Relaxed crystal structures

BaNiSb (P-6m2), relaxed in r2SCAN+rVV10:
{"group": "P-6m2", "cell": {"a": 4.38, "c": 4.984}, "sites": [["Ba", "1a", 0, 0, 0], ["Ni", "1d", "1/3", "2/3", 0.5], ["Sb", "1f", "2/3", "1/3", 0.5]]}

MgNiSb (P4/nmm), relaxed in r2SCAN+rVV10:
{"group": "P4/nmm", "origin": 1, "cell": {"a": 4.206, "c": 6.128}, "sites": [["Ni", "2a", 0, 0, 0], ["Sb", "2c", 0, 0.5, 0.2489], ["Mg", "2c", 0, 0.5, 0.7206]]}

MgNiSb (P4/nmm), relaxed in PBEsol:
{"group": "P4/nmm", "origin": 1, "cell": {"a": 4.203, "c": 6.123}, "sites": [["Ni", "2a", 0, 0, 0], ["Sb", "2c", 0, 0.5, 0.2482], ["Mg", "2c", 0, 0.5, 0.7197]]}

MgNiSb (R-3m), relaxed in r2SCAN+rVV10:
{"group": "R-3m", "cell": {"a": 4.266, "c": 20.826}, "sites": [["Mg", "3a", 0, 0, 0], ["Mg", "3b", 0, 0, 0.5], ["Sb", "6c", 0, 0, 0.2484], ["Ni", "6c", 0, 0, 0.3715]]}

MgNiSb (Pnma), relaxed in r2SCAN+rVV10:
{"group": "Pnma", "cell": {"a": 8.469, "b": 4.166, "c": 6.165}, "sites": [["Ni", "4c", 0.11, 0.25, -0.002], ["Sb", "4c", 0.3603, 0.25, 0.7399], ["Mg", "4c", 0.387, 0.25, 0.2091]]}

CaNiSb (P4/nmm), relaxed in r2SCAN+rVV10:
{"group": "P4/nmm", "origin": 1, "cell": {"a": 4.364, "c": 6.794}, "sites": [["Ni", "2a", 0, 0, 0], ["Sb", "2c", 0, 0.5, 0.2045], ["Ca", "2c", 0, 0.5, 0.6934]]}

TiFeSb (P4/nmm), relaxed in r2SCAN+rVV10:
{"group": "P4/nmm", "origin": 1, "cell": {"a": 4.138, "c": 6.123}, "sites": [["Fe", "2a", 0, 0, 0], ["Sb", "2c", 0, 0.5, 0.2753], ["Ti", "2c", 0, 0.5, 0.7433]]}

TiFeSb (P4/nmm), no spin, relaxed in r2SCAN+rVV10:
{"group": "P4/nmm", "origin": 1, "cell": {"a": 4.011, "c": 6.072}, "sites": [["Fe", "2a", 0, 0, 0], ["Sb", "2c", 0, 0.5, 0.2724], ["Ti", "2c", 0, 0.5, 0.7372]]}

TiFeSb (F-43m), no spin, relaxed in r2SCAN+rVV10:
{"group": "F-43m", "cell": {"a": 5.874}, "sites": [["Sb", "4a", 0, 0, 0], ["Ti", "4b", 0.5, 0.5, 0.5], ["Fe", "4c", 0.25, 0.25, 0.25]]}

TiOsSb (P4/nmm), relaxed in r2SCAN+rVV10:
{"group": "P4/nmm", "origin": 1, "cell": {"a": 4.147, "c": 6.322}, "sites": [["Os", "2a", 0, 0, 0], ["Sb", "2c", 0, 0.5, 0.2932], ["Ti", "2c", 0, 0.5, 0.7385]]}

MgNiSb (I4/mmm), relaxed in r2SCAN+rVV10:
{"group": "I4/mmm", "cell": {"a": 4.181, "c": 13.416}, "sites": [["Ni", "4d", 0, 0.5, 0.25], ["Sb", "4e", 0, 0, 0.3655], ["Mg", "4e", 0, 0, 0.1223]]}
